Relaxed surfaces of Er2CoSbI2 (P3m1)

Miller indices refer to the conventional cell with roughly a = 4.3 Å, c = 10.6 Å. A slab's termination, or an adsorbate's site, needn't be the most stable one. Unless it was free, the lattice is the bulk crystal's, which may come from another functional.

A (0001) slab (1 Co, 2 Er, 2 I and 1 Sb atoms), relaxed in r2SCAN+rVV10 with the first 2 atoms held:
6
Lattice="4.3673 0 0 -2.1837 3.7822 0 0 0 22.4593" pbc="T T F"
Co 0 0 10.528
Sb 2.184 1.261 11.188
I 0 0 7.634
Er 0 2.521 9.449
Er 0 0 12.988
I 0 2.521 14.824

A (11-20) slab (6 Co, 12 Er, 12 I and 6 Sb atoms), relaxed in r2SCAN+rVV10:
36
Lattice="7.5644 0 0 0 10.5855 0 0 0 26.1983" pbc="T T F"
I 0.112 1.984 7.251
Sb 5.06 5.329 7.521
I 2.338 8.701 7.458
Er 2.548 3.728 7.695
Co 0.005 4.601 7.847
Er 7.459 7.052 7.979
I 3.781 1.761 9.693
Er 3.796 7.1 9.698
Er 6.344 3.55 9.756
Co 3.764 4.611 9.833
Sb 1.294 5.302 9.921
I 6.258 8.988 9.964
I 2.529 8.905 11.946
I 0.017 1.724 11.964
Er 2.555 3.503 12.016
Co 0.022 4.597 12.024
Sb 5.069 5.261 11.988
Er 0 7.079 12.09
Er 3.782 7.079 14.108
I 3.8 1.724 14.234
Er 6.337 3.503 14.183
Co 3.804 4.597 14.174
Sb 1.287 5.261 14.211
I 6.311 8.905 14.252
I 2.476 8.988 16.234
Sb 5.077 5.302 16.278
Er 2.562 3.55 16.442
Co 7.546 4.611 16.365
I 7.563 1.761 16.505
Er 0.014 7.1 16.5
Er 3.677 7.052 18.219
Co 3.787 4.601 18.352
Er 6.33 3.728 18.503
Sb 1.278 5.329 18.677
I 6.12 8.701 18.74
I 3.895 1.984 18.947

A (10-14) slab (5 Co, 10 Er, 10 I and 5 Sb atoms), relaxed in r2SCAN+rVV10 with the first 18 atoms held:
30
Lattice="4.3673 0 0 0 18.4644 0 0 0 30.5584" pbc="T T F"
I 0 13.269 11.977
Er 0 16.374 12.015
Co 2.184 18.024 12.174
I 2.184 10.17 14.145
Er 2.184 0.971 14.191
I 2.184 4.086 14.245
Er 2.184 13.275 14.184
Sb 2.184 16.336 14.161
Co 0 14.925 14.343
I 0 7.071 16.313
Sb 0 13.237 16.329
I 0 0.987 16.413
Er 0 10.176 16.352
Er 0 16.336 16.36
Co 2.184 11.826 16.511
Sb 2.184 10.138 18.497
Er 2.184 13.237 18.528
I 2.184 16.352 18.582
I 0 1.058 7.634
Er 2.184 0.94 9.703
I 2.184 16.303 9.824
Sb 2.184 3.944 9.933
Co 0 2.682 9.992
Sb 0 0.959 11.946
Er 0 4.02 12.017
Co 0 8.672 18.561
Er 2.184 7.215 18.861
Er 0 9.736 20.655
I 0 12.96 20.768
I 2.184 8.096 22.099

A (01-13) slab (5 Co, 10 Er, 10 I and 5 Sb atoms), relaxed in r2SCAN+rVV10 with the first 10 atoms held:
30
Lattice="4.3673 0 0 -2.1837 15.5177 0 0 0 27.8782" pbc="T T F"
I 0 1.193 12.03
Co 2.184 5.929 12.498
I 2.184 12.543 12.8
Er 0 10.373 13.278
Sb 2.184 8.222 13.735
Er 0 6.116 14.145
I 2.184 3.959 14.61
Co 0 8.694 15.078
I 0 15.309 15.38
Er 2.184 13.139 15.858
I 2.184 7.031 7.612
Er 0 4.86 8.224
Sb 2.184 2.74 8.463
Er 0 0.699 9.042
I 0 14.099 9.252
Co 0 3.156 9.952
I 0 9.789 10.211
Er 2.184 7.625 10.7
Sb 0 5.471 11.18
Er 2.184 3.354 11.555
Sb 0 10.988 16.303
Er 2.184 8.887 16.74
I 0 6.727 17.2
Co 2.184 11.462 17.63
Er 2.184 0.324 18.338
I 0 2.436 18.565
Sb 2.184 13.78 18.944
Er 0 11.717 19.249
I 2.184 9.562 19.835
Co 0 14.141 20.011
